Relaxed structures: In0.4375Al0.375Ga0.1875As0.8125P0.1875/InP on InP(110)

Each layer is strained to the substrate's lattice, and an alloy is one quasirandom cell.

Bulk In0.4375Al0.375Ga0.1875As0.8125P0.1875, strained in its (110) plane (6 Al, 13 As, 3 Ga, 7 In and 3 P atoms), relaxed in r2SCAN+rVV10:
32
Lattice="8.3226 0 0 0 11.77 0 0 0 8.1329" pbc="T T T"
As 2.205 4.423 0.928
As 6.247 10.398 0.925
Ga 4.207 0.094 1.026
Ga 8.286 0.065 0.994
As 6.12 4.305 1.032
In 8.287 5.808 0.992
Ga 4.204 5.858 1.03
As 2.081 10.511 1.031
As 8.209 1.506 2.962
In 2.143 2.873 3.041
P 4.17 7.238 2.951
In 2.134 8.789 3.024
In 6.192 8.8 3.022
P 4.285 1.416 3.069
Al 6.183 2.905 3.083
As 8.316 7.259 3.158
In 8.29 0.02 5.111
Al 4.198 0.071 5.06
P 6.317 4.286 5.074
In 4.223 5.817 5.079
Al 8.236 5.775 5.11
As 2.204 10.418 5.058
As 1.987 4.401 5.18
As 6.114 10.305 5.17
As 8.202 7.374 7.012
As 4.175 1.519 7.087
Al 2.112 2.928 7.132
Al 6.22 2.956 7.088
In 2.096 8.844 7.131
Al 6.218 8.854 7.134
As 8.319 1.61 7.211
As 4.271 7.356 7.22

A superlattice of the two layers (12 Al, 26 As, 6 Ga, 46 In and 38 P atoms), relaxed in r2SCAN:
128
Lattice="8.3226 0 0 0 11.77 0 0 0 32.9111" pbc="T T T"
Ga 8.307 0.079 0.952
As 2.202 4.497 0.974
Ga 4.182 5.943 0.99
In 8.301 5.88 1.005
As 2.092 10.506 0.99
As 6.241 10.468 0.979
Ga 4.192 0.114 1.06
As 6.117 4.419 1.113
As 8.214 1.559 2.908
P 4.17 7.301 2.932
In 2.133 8.84 3.023
P 4.282 1.471 3.078
In 2.143 2.927 3.063
Al 6.184 2.961 3.104
In 6.193 8.856 3.052
As 8.315 7.321 3.178
Al 4.197 0.13 5.069
In 8.291 0.084 5.08
P 6.323 4.333 5.093
Al 8.237 5.826 5.122
In 4.227 5.864 5.057
As 2.204 10.478 5.053
As 1.988 4.456 5.198
As 6.115 10.37 5.191
As 8.201 7.427 7.02
As 4.175 1.577 7.091
Al 2.111 2.983 7.149
Al 6.223 3.008 7.101
In 2.095 8.898 7.126
Al 6.22 8.907 7.146
As 8.321 1.66 7.197
As 4.273 7.408 7.196
Ga 8.289 0.112 9.114
As 2.206 4.474 9.083
Ga 4.203 5.917 9.147
In 8.289 5.865 9.136
As 6.247 10.446 9.075
Ga 4.207 0.144 9.151
As 6.121 4.362 9.169
As 2.084 10.557 9.167
As 8.211 1.555 11.08
P 4.172 7.3 11.065
P 4.287 1.46 11.187
In 2.145 2.92 11.198
Al 6.185 2.95 11.208
In 2.137 8.852 11.18
In 6.192 8.862 11.189
As 8.318 7.322 11.301
Al 4.2 0.135 13.183
In 8.289 0.071 13.229
P 6.322 4.335 13.188
Al 8.236 5.816 13.234
In 4.227 5.858 13.171
As 2.204 10.474 13.232
As 1.989 4.456 13.337
As 6.116 10.36 13.354
As 4.169 1.633 15.154
Al 6.243 3.028 15.213
As 8.196 7.37 15.158
As 8.316 1.67 15.309
Al 2.083 3 15.307
As 4.267 7.418 15.275
In 2.071 8.845 15.272
Al 6.231 8.872 15.307
P 6.236 4.307 17.215
P 6.247 10.228 17.242
P 2.082 4.338 17.254
In 4.174 5.801 17.337
In 8.303 5.813 17.285
P 2.072 10.302 17.346
In 4.178 11.752 17.251
In 8.301 11.754 17.334
In 6.238 2.886 19.349
P 4.164 1.41 19.369
P 8.315 1.423 19.425
In 2.081 2.884 19.36
P 0 7.291 19.364
P 4.159 7.297 19.397
In 2.079 8.777 19.388
In 6.241 8.771 19.35
P 2.081 4.357 21.445
P 6.238 4.36 21.439
P 6.241 10.236 21.441
In 4.16 5.834 21.481
In 8.321 5.831 21.455
P 2.079 10.241 21.473
In 4.162 11.712 21.457
In 8.319 11.711 21.49
P 4.162 1.413 23.544
In 2.081 2.887 23.53
In 6.239 2.892 23.531
P 8.321 7.301 23.539
In 6.24 8.774 23.53
P 8.32 1.419 23.563
P 4.161 7.301 23.565
In 2.081 8.773 23.552
P 2.081 4.359 25.61
P 6.241 4.354 25.624
In 4.163 5.829 25.647
In 8.321 5.827 25.62
P 6.24 10.247 25.611
P 2.081 10.251 25.627
In 4.163 11.725 25.642
In 8.32 11.721 25.646
P 0 1.423 27.729
P 4.162 1.425 27.735
In 2.081 2.897 27.694
In 6.243 2.899 27.72
P 0 7.294 27.703
P 4.163 7.292 27.738
In 2.082 8.767 27.694
In 6.241 8.768 27.684
P 6.241 10.251 29.749
P 2.081 4.36 29.777
P 6.245 4.36 29.816
In 0.003 5.844 29.803
In 4.162 5.836 29.84
P 2.086 10.245 29.761
In 0.003 11.718 29.811
In 4.162 11.712 29.819
In 2.106 2.867 31.839
In 6.223 8.812 31.838
P 0.002 1.411 31.911
In 6.223 2.873 31.89
P 0 7.367 31.857
In 2.106 8.819 31.865
P 4.166 1.369 31.951
P 4.169 7.293 31.951
